Relaxed structures from a DFT study of the etch step *SnF + *O + HF(g) + HF(g) → *SnF-F + *O-H + HF(g) (HF splitting its H-F bond over SnF and O, with a second HF as the proton's relay) on fluorinated rutile SnO2(110), with 4.7 terminal F and 4.7 bridging F per nm²

They can include metastable forms, forms that only their symmetry keeps from distorting, and reference structures, such as a clean host or a free molecule. Many lattices were held, and may come from another functional. Learned potentials proposed many of the starting structures, and made any amorphous part.

A slab (25 F, 1 H, 84 O and 48 Sn atoms), relaxed in r2SCAN+rVV10 with the first 78 atoms held:
158
Lattice="11.7086 0 0 4.0184 10.9974 0 0 0 30" pbc="T T F"
F 2.622 1.834 6.001
F 5.241 3.667 6.001
F 7.865 5.499 6.001
F 10.487 7.33 6.001
F 13.108 9.16 6
F 4.019 10.996 6
F 7.162 0.92 6.77
F 9.783 2.751 6.77
F 12.404 4.586 6.769
F 3.317 6.419 6.77
F 5.939 8.251 6.77
F 8.559 10.085 6.769
Sn 11.705 0.003 7.896
Sn 2.618 1.837 7.897
Sn 5.239 3.67 7.898
Sn 7.86 5.502 7.898
Sn 10.481 7.336 7.897
Sn 13.102 9.168 7.897
O 9.626 0.187 8.003
O 4.697 1.655 8.011
O 12.247 2.02 8.004
O 7.318 3.487 8.01
O 3.159 3.853 8.006
O 9.939 5.321 8.011
O 5.781 5.686 8.006
O 12.56 7.154 8.012
O 8.402 7.519 8.005
O 3.473 8.987 8.01
O 11.023 9.352 8.005
O 6.094 10.82 8.011
Sn 5.851 0.004 8.1
Sn 8.472 1.837 8.101
Sn 11.093 3.67 8.098
Sn 13.714 5.503 8.1
Sn 4.627 7.336 8.1
Sn 7.248 9.169 8.099
O 7.161 0.921 9.353
O 9.782 2.755 9.352
O 12.402 4.587 9.352
O 3.316 6.42 9.352
O 5.937 8.254 9.352
O 8.558 10.087 9.352
O 11.704 0.006 9.982
O 2.617 1.838 9.983
O 5.239 3.671 9.983
O 7.86 5.503 9.983
O 10.481 7.336 9.983
O 13.102 9.17 9.983
Sn 1.308 0.92 11.277
Sn 3.929 2.753 11.277
Sn 6.55 4.586 11.278
Sn 9.171 6.419 11.278
Sn 11.792 8.252 11.277
Sn 14.413 10.085 11.277
O 9.217 0.772 11.363
Sn 7.162 0.921 11.416
O 5.106 1.071 11.364
O 11.839 2.604 11.364
Sn 9.783 2.753 11.415
O 7.727 2.903 11.363
O 2.751 4.437 11.364
Sn 12.404 4.586 11.414
O 10.348 4.736 11.364
O 5.373 6.27 11.362
Sn 3.317 6.42 11.415
O 12.969 6.569 11.362
O 7.994 8.103 11.363
Sn 5.938 8.252 11.415
O 3.882 8.402 11.363
O 10.614 9.936 11.362
Sn 8.559 10.085 11.415
O 6.503 10.235 11.362
O 11.706 0.004 12.594
O 2.618 1.837 12.595
O 5.239 3.671 12.595
O 7.86 5.504 12.595
O 10.482 7.336 12.595
O 13.102 9.169 12.594
O 7.153 0.935 13.445
O 9.803 2.77 13.449
O 8.537 10.072 13.448
O 12.404 4.589 13.46
O 3.316 6.421 13.46
O 5.937 8.253 13.46
Sn 11.705 0.006 14.646
Sn 2.622 1.838 14.646
Sn 5.235 3.677 14.648
Sn 7.859 5.499 14.646
Sn 10.482 7.338 14.645
Sn 13.112 9.156 14.637
O 9.644 0.156 14.672
O 4.689 1.685 14.688
Sn 8.494 1.851 14.724
O 12.272 1.989 14.7
O 7.293 3.506 14.688
O 3.182 3.817 14.685
O 9.915 5.355 14.7
O 5.808 5.654 14.685
O 12.535 7.185 14.689
O 8.424 7.485 14.7
O 3.453 9.023 14.689
O 11.048 9.326 14.672
O 6.071 10.855 14.7
Sn 9.851 10.988 14.722
Sn 11.102 3.678 14.794
Sn 13.714 5.502 14.786
Sn 4.629 7.337 14.786
Sn 7.239 9.164 14.793
O 7.191 0.88 16.032
O 9.758 2.749 16.064
O 12.396 4.592 16.081
O 3.313 6.427 16.071
O 5.936 8.263 16.08
O 8.573 10.109 16.062
H 7.639 0.234 16.614
O 11.669 0.032 16.717
O 2.652 1.824 16.716
O 5.239 3.674 16.71
O 7.863 5.467 16.716
O 10.472 7.381 16.715
O 13.071 9.218 16.7
Sn 1.303 0.933 17.966
O 11.827 2.574 18.047
Sn 3.942 2.76 17.999
O 2.75 4.41 18.03
Sn 6.543 4.577 18.001
O 5.402 6.265 18.031
Sn 9.164 6.429 17.961
O 12.922 6.61 18.028
O 8.03 8.105 18.044
Sn 11.779 8.296 18
O 3.862 8.464 18.03
Sn 14.378 10.117 18.002
O 9.109 0.723 18.105
Sn 9.725 2.724 18.145
O 10.296 4.754 18.063
O 10.701 10.022 18.098
Sn 8.608 10.129 18.142
O 6.507 10.293 18.064
O 5.158 1.143 18.187
O 7.642 2.88 18.189
Sn 12.385 4.593 18.183
Sn 3.308 6.435 18.164
Sn 5.94 8.275 18.182
Sn 7.108 0.991 19.144
F 11.704 0.024 19.31
F 2.584 1.865 19.31
F 5.107 3.862 19.3
F 7.85 5.547 19.309
F 10.467 7.345 19.307
F 13.211 9.016 19.299
F 9.687 2.63 20.059
F 12.376 4.591 20.087
F 3.31 6.44 20.066
F 5.957 8.287 20.086
F 8.722 10.139 20.056
F 6.367 2.063 20.54
F 11.916 10.853 20.459

A slab (25 F, 1 H, 84 O and 48 Sn atoms), relaxed in r2SCAN+rVV10 with the first 78 atoms held:
158
Lattice="11.7086 0 0 4.0184 10.9974 0 0 0 30" pbc="T T F"
F 2.622 1.834 6.001
F 5.241 3.667 6.001
F 7.865 5.499 6.001
F 10.487 7.33 6.001
F 13.108 9.16 6
F 4.019 10.996 6
F 7.162 0.92 6.77
F 9.783 2.751 6.77
F 12.404 4.586 6.769
F 3.317 6.419 6.77
F 5.939 8.251 6.77
F 8.559 10.085 6.769
Sn 11.705 0.003 7.896
Sn 2.618 1.837 7.897
Sn 5.239 3.67 7.898
Sn 7.86 5.502 7.898
Sn 10.481 7.336 7.897
Sn 13.102 9.168 7.897
O 9.626 0.187 8.003
O 4.697 1.655 8.011
O 12.247 2.02 8.004
O 7.318 3.487 8.01
O 3.159 3.853 8.006
O 9.939 5.321 8.011
O 5.781 5.686 8.006
O 12.56 7.154 8.012
O 8.402 7.519 8.005
O 3.473 8.987 8.01
O 11.023 9.352 8.005
O 6.094 10.82 8.011
Sn 5.851 0.004 8.1
Sn 8.472 1.837 8.101
Sn 11.093 3.67 8.098
Sn 13.714 5.503 8.1
Sn 4.627 7.336 8.1
Sn 7.248 9.169 8.099
O 7.161 0.921 9.353
O 9.782 2.755 9.352
O 12.402 4.587 9.352
O 3.316 6.42 9.352
O 5.937 8.254 9.352
O 8.558 10.087 9.352
O 11.704 0.006 9.982
O 2.617 1.838 9.983
O 5.239 3.671 9.983
O 7.86 5.503 9.983
O 10.481 7.336 9.983
O 13.102 9.17 9.983
Sn 1.308 0.92 11.277
Sn 3.929 2.753 11.277
Sn 6.55 4.586 11.278
Sn 9.171 6.419 11.278
Sn 11.792 8.252 11.277
Sn 14.413 10.085 11.277
O 9.217 0.772 11.363
Sn 7.162 0.921 11.416
O 5.106 1.071 11.364
O 11.839 2.604 11.364
Sn 9.783 2.753 11.415
O 7.727 2.903 11.363
O 2.751 4.437 11.364
Sn 12.404 4.586 11.414
O 10.348 4.736 11.364
O 5.373 6.27 11.362
Sn 3.317 6.42 11.415
O 12.969 6.569 11.362
O 7.994 8.103 11.363
Sn 5.938 8.252 11.415
O 3.882 8.402 11.363
O 10.614 9.936 11.362
Sn 8.559 10.085 11.415
O 6.503 10.235 11.362
O 11.706 0.004 12.594
O 2.618 1.837 12.595
O 5.239 3.671 12.595
O 7.86 5.504 12.595
O 10.482 7.336 12.595
O 13.102 9.169 12.594
O 5.915 8.246 13.443
O 8.56 10.105 13.446
O 7.161 0.929 13.465
O 9.779 2.764 13.462
O 12.397 4.594 13.458
O 3.307 6.433 13.458
Sn 0.002 0.006 14.634
Sn 7.86 5.496 14.636
Sn 10.466 7.354 14.627
O 8.412 7.473 14.648
Sn 13.097 9.179 14.628
O 9.655 0.159 14.673
O 4.673 1.69 14.683
Sn 2.618 1.861 14.664
O 12.269 1.995 14.7
O 7.291 3.517 14.709
Sn 5.237 3.668 14.667
O 3.19 3.836 14.68
O 9.918 5.365 14.706
O 5.8 5.651 14.714
O 12.524 7.197 14.719
O 3.44 9.024 14.698
Sn 7.241 9.163 14.717
O 11.045 9.332 14.668
O 6.083 10.871 14.71
Sn 5.85 0.022 14.793
Sn 8.478 1.834 14.785
Sn 11.088 3.679 14.785
Sn 13.706 5.508 14.775
Sn 4.617 7.337 14.794
O 5.921 8.325 16.034
O 8.622 9.927 16.017
O 7.2 0.895 16.099
O 9.768 2.776 16.086
O 12.404 4.584 16.079
O 3.293 6.422 16.072
O 11.66 0.053 16.696
O 2.636 1.915 16.745
O 7.869 5.526 16.707
O 10.453 7.396 16.703
O 13.04 9.229 16.7
O 5.264 3.642 16.774
O 5.048 0.945 17.586
O 5.391 6.39 17.84
Sn 1.29 0.978 17.916
Sn 11.86 8.162 17.924
Sn 6.509 4.71 17.979
Sn 9.164 6.447 17.965
O 12.986 6.554 18.027
O 3.783 8.488 18.018
Sn 14.351 10.161 17.966
O 6.431 10.306 18.001
O 9.155 0.806 18.062
O 11.83 2.594 18.076
Sn 4.018 2.734 18.134
O 7.684 3.049 18.123
O 2.778 4.376 18.082
O 10.329 4.799 18.053
O 7.973 8.086 18.076
Sn 5.854 8.337 18.123
Sn 8.461 10.072 18.058
Sn 7.014 1.141 18.192
Sn 9.762 2.792 18.176
Sn 12.423 4.564 18.173
Sn 3.354 6.391 18.164
O 10.63 9.797 18.31
F 11.685 0.057 19.274
F 2.603 1.784 19.325
F 5.045 4.437 19.31
F 7.845 5.593 19.314
F 10.524 7.306 19.295
F 13.072 9.149 19.292
H 10.701 9.982 19.29
F 5.442 2.214 19.507
F 7.269 0.462 19.991
F 5.904 8.318 20.03
F 8.627 10.257 19.96
F 9.748 2.789 20.084
F 12.388 4.62 20.079
F 3.307 6.559 20.058

A slab (25 F, 1 H, 84 O and 48 Sn atoms), relaxed in r2SCAN+rVV10 with the first 78 atoms held:
158
Lattice="11.7086 0 0 4.0184 10.9974 0 0 0 30" pbc="T T F"
F 2.622 1.834 6.001
F 5.241 3.667 6.001
F 7.865 5.499 6.001
F 10.487 7.33 6.001
F 13.108 9.16 6
F 4.019 10.996 6
F 7.162 0.92 6.77
F 9.783 2.751 6.77
F 12.404 4.586 6.769
F 3.317 6.419 6.77
F 5.939 8.251 6.77
F 8.559 10.085 6.769
Sn 11.705 0.003 7.896
Sn 2.618 1.837 7.897
Sn 5.239 3.67 7.898
Sn 7.86 5.502 7.898
Sn 10.481 7.336 7.897
Sn 13.102 9.168 7.897
O 9.626 0.187 8.003
O 4.697 1.655 8.011
O 12.247 2.02 8.004
O 7.318 3.487 8.01
O 3.159 3.853 8.006
O 9.939 5.321 8.011
O 5.781 5.686 8.006
O 12.56 7.154 8.012
O 8.402 7.519 8.005
O 3.473 8.987 8.01
O 11.023 9.352 8.005
O 6.094 10.82 8.011
Sn 5.851 0.004 8.1
Sn 8.472 1.837 8.101
Sn 11.093 3.67 8.098
Sn 13.714 5.503 8.1
Sn 4.627 7.336 8.1
Sn 7.248 9.169 8.099
O 7.161 0.921 9.353
O 9.782 2.755 9.352
O 12.402 4.587 9.352
O 3.316 6.42 9.352
O 5.937 8.254 9.352
O 8.558 10.087 9.352
O 11.704 0.006 9.982
O 2.617 1.838 9.983
O 5.239 3.671 9.983
O 7.86 5.503 9.983
O 10.481 7.336 9.983
O 13.102 9.17 9.983
Sn 1.308 0.92 11.277
Sn 3.929 2.753 11.277
Sn 6.55 4.586 11.278
Sn 9.171 6.419 11.278
Sn 11.792 8.252 11.277
Sn 14.413 10.085 11.277
O 9.217 0.772 11.363
Sn 7.162 0.921 11.416
O 5.106 1.071 11.364
O 11.839 2.604 11.364
Sn 9.783 2.753 11.415
O 7.727 2.903 11.363
O 2.751 4.437 11.364
Sn 12.404 4.586 11.414
O 10.348 4.736 11.364
O 5.373 6.27 11.362
Sn 3.317 6.42 11.415
O 12.969 6.569 11.362
O 7.994 8.103 11.363
Sn 5.938 8.252 11.415
O 3.882 8.402 11.363
O 10.614 9.936 11.362
Sn 8.559 10.085 11.415
O 6.503 10.235 11.362
O 11.706 0.004 12.594
O 2.618 1.837 12.595
O 5.239 3.671 12.595
O 7.86 5.504 12.595
O 10.482 7.336 12.595
O 13.102 9.169 12.594
O 9.79 2.744 13.447
O 7.178 0.916 13.452
O 12.424 4.584 13.452
O 3.316 6.409 13.46
O 5.943 8.249 13.46
O 8.552 10.068 13.458
Sn 11.706 0.008 14.633
Sn 2.629 1.826 14.617
Sn 10.486 7.325 14.622
Sn 13.105 9.166 14.631
O 9.646 0.153 14.696
O 4.688 1.691 14.688
O 12.287 1.986 14.686
O 7.305 3.509 14.654
Sn 5.261 3.673 14.681
Sn 11.099 3.67 14.749
O 9.901 5.35 14.698
Sn 7.844 5.493 14.691
O 5.797 5.652 14.68
O 12.542 7.188 14.673
O 8.423 7.485 14.741
O 3.451 9.023 14.679
O 11.045 9.313 14.681
O 6.074 10.844 14.667
Sn 9.876 10.995 14.73
Sn 8.478 1.843 14.782
O 3.196 3.812 14.765
Sn 2.012 5.507 14.797
Sn 4.625 7.336 14.774
Sn 7.24 9.164 14.795
O 9.827 2.725 16.046
O 12.359 4.624 16.049
O 7.136 0.901 16.059
O 3.317 6.454 16.083
O 5.922 8.251 16.085
O 8.545 10.171 16.071
O 2.658 1.748 16.678
O 10.507 7.349 16.676
O 13.11 9.171 16.699
O 4.047 10.973 16.697
O 5.332 3.645 16.784
O 7.796 5.433 16.777
Sn 3.826 2.87 17.839
O 7.778 2.856 17.875
O 2.668 4.474 17.874
Sn 9.171 6.419 17.871
O 8.023 8.094 17.935
O 9.317 0.699 18.042
Sn 1.312 0.904 17.972
O 11.89 2.573 17.999
O 10.318 4.763 18.037
Sn 11.796 8.262 17.958
O 10.628 9.926 18.006
Sn 14.457 10.042 17.95
Sn 7.294 0.888 18.11
Sn 9.818 2.746 18.135
Sn 12.359 4.624 18.142
O 5.4 6.197 18.129
O 12.939 6.63 18.065
O 3.884 8.408 18.094
Sn 8.55 10.021 18.122
O 6.487 10.251 18.064
Sn 3.321 6.408 18.185
Sn 5.958 8.198 18.18
O 5.066 1.171 18.334
Sn 6.588 4.519 18.333
F 10.459 7.384 19.25
H 5.113 1.146 19.325
F 2.601 1.878 19.25
F 4.738 3.73 19.34
F 7.981 5.867 19.34
F 13.094 9.196 19.292
F 4.037 10.978 19.302
F 7.044 0.871 20.007
F 9.846 2.666 20.035
F 12.435 4.555 20.042
F 8.599 10.231 20.025
F 6.946 3.873 20.109
F 3.252 6.39 20.086
F 6.043 8.295 20.08
